Relaxed structures from a DFT study of a free-standing (112) film of 8 cation layers cut from tetragonal (P42/nmc) ZrO2; indexed on a 3.6 × 3.6 × 5.2 Å cell, with 1 × (O replaced by 2 F) on each face per 37 Å² cell

They can include metastable forms, forms that only their symmetry keeps from distorting, and reference structures, such as a clean host or a free molecule. Many lattices were held, and may come from another functional. Learned potentials proposed many of the starting structures, and made any amorphous part.

A film (4 F, 30 O and 16 Zr atoms), relaxed in r2SCAN+rVV10:
50
Lattice="5.0837 0 0 0 7.2749 0 0 0 30.4" pbc="T T F"
F 2.333 3.828 7.008
F 1.319 1.322 8.104
O 3.945 5.847 8.672
Zr 2.746 4.164 8.835
Zr 2.737 0.296 9.024
O 1.512 5.897 8.999
O 3.706 2.235 9.099
O 1.291 3.686 10.257
Zr 0.132 5.804 10.417
O 3.969 0.182 10.713
O 1.419 0.643 10.683
Zr 4.991 2.202 10.703
O 3.869 4.244 10.819
O 1.131 5.654 12.224
O 3.672 2.136 12.286
Zr 2.506 0.426 12.499
Zr 2.528 4.068 12.476
O 1.147 2.454 12.618
O 3.57 5.989 12.829
O 1.182 0.284 14.078
O 3.781 3.883 14.124
Zr 5.036 5.904 14.241
Zr 5.07 2.274 14.325
O 3.747 0.679 14.446
O 1.257 4.293 14.462
O 1.281 2.136 15.941
O 3.878 5.747 15.957
Zr 2.552 4.156 16.079
Zr 2.587 0.526 16.162
O 3.84 2.545 16.28
O 1.359 6.144 16.325
O 4.052 0.438 17.574
O 1.39 3.974 17.784
Zr 0.011 2.359 17.928
Zr 0.033 6 17.903
O 3.948 4.291 18.117
O 1.408 0.774 18.178
O 3.753 2.183 19.584
Zr 2.631 4.226 19.701
O 1.121 5.786 19.718
O 3.656 6.245 19.691
Zr 2.408 0.621 19.984
O 1.247 2.741 20.145
O 3.918 4.191 21.305
O 1.028 0.529 21.402
Zr 4.887 6.131 21.378
Zr 4.878 2.264 21.568
O 3.679 0.58 21.731
F 1.225 5.103 22.292
F 0.219 2.599 23.392

A film (4 F, 30 O and 16 Zr atoms), relaxed in r2SCAN+rVV10:
50
Lattice="5.0837 0 0 0 7.2749 0 0 0 30.4" pbc="T T F"
F 2.352 3.833 7.013
F 1.385 1.301 8.047
O 3.979 5.846 8.668
Zr 2.779 4.163 8.837
Zr 2.772 0.294 9.014
O 1.548 5.895 9.004
O 3.743 2.237 9.096
O 1.326 3.684 10.264
Zr 0.16 5.808 10.414
O 3.997 0.184 10.714
O 1.447 0.653 10.667
Zr 5.013 2.205 10.711
O 3.9 4.246 10.821
O 1.153 5.666 12.222
O 3.686 2.138 12.286
Zr 2.522 0.424 12.494
Zr 2.543 4.07 12.469
O 1.162 2.453 12.618
O 3.587 5.99 12.826
O 1.198 0.285 14.078
O 3.79 3.885 14.121
Zr 5.047 5.906 14.244
Zr 5.075 2.276 14.321
O 3.759 0.678 14.443
O 1.266 4.294 14.454
O 1.279 2.137 15.94
O 3.874 5.75 15.953
Zr 2.553 4.155 16.075
Zr 2.582 0.527 16.151
O 3.837 2.545 16.274
O 1.35 6.146 16.318
O 4.044 0.44 17.567
O 1.382 3.977 17.777
Zr 0.001 2.358 17.928
Zr 0.023 6.004 17.899
O 3.942 4.291 18.11
O 1.394 0.766 18.173
O 3.726 2.182 19.575
Zr 2.613 4.225 19.684
O 1.098 5.779 19.728
O 3.631 6.245 19.68
Zr 2.381 0.618 19.982
O 1.215 2.745 20.131
O 3.882 4.193 21.298
O 0.994 0.534 21.394
Zr 4.854 6.134 21.38
Zr 4.845 2.266 21.558
O 3.646 0.58 21.726
F 1.157 5.122 22.345
F 0.164 2.596 23.387

A film (4 F, 30 O and 16 Zr atoms), relaxed in r2SCAN+rVV10:
50
Lattice="5.0837 0 0 0 7.2749 0 0 0 30.5" pbc="T T F"
F 2.527 3.664 7.022
F 0.949 1.313 8.623
O 3.896 5.879 8.699
Zr 2.671 4.178 8.861
O 1.442 5.894 8.925
Zr 2.692 0.23 9.164
O 3.495 2.186 9.296
O 0.938 3.693 9.942
Zr 0.122 5.702 10.441
Zr 0.058 2.021 10.593
O 3.933 0.102 10.827
O 3.538 4.458 10.848
O 1.397 0.353 10.854
O 3.932 2.237 12.293
O 0.907 5.199 12.299
O 1.382 2.429 12.459
Zr 2.654 0.559 12.588
Zr 2.677 4.081 12.666
O 3.406 6.032 13.174
O 0.845 0.259 13.668
Zr 0.134 2.225 14.161
Zr 0.137 5.729 14.274
O 3.939 3.889 14.391
O 3.38 1.141 14.509
O 1.401 4.045 14.549
O 3.942 6.043 15.949
O 0.838 1.672 15.989
O 1.397 6.199 16.109
Zr 2.679 4.359 16.226
Zr 2.677 0.588 16.338
O 3.386 2.553 16.833
O 0.865 4.056 17.327
Zr 0.136 6.006 17.834
Zr 0.113 2.254 17.911
O 3.925 0.384 18.041
O 1.392 0.575 18.205
O 3.45 4.889 18.2
O 3.939 2.459 19.645
O 1.392 2.711 19.672
O 0.999 5.632 19.651
Zr 2.601 0.792 19.905
Zr 2.666 4.385 20.059
O 3.481 6.395 20.56
O 0.957 0.628 21.207
Zr 0.152 2.583 21.334
O 3.986 4.195 21.574
Zr 0.132 5.912 21.637
O 1.356 4.209 21.799
F 3.494 1.5 21.876
F 5.076 6.422 23.478
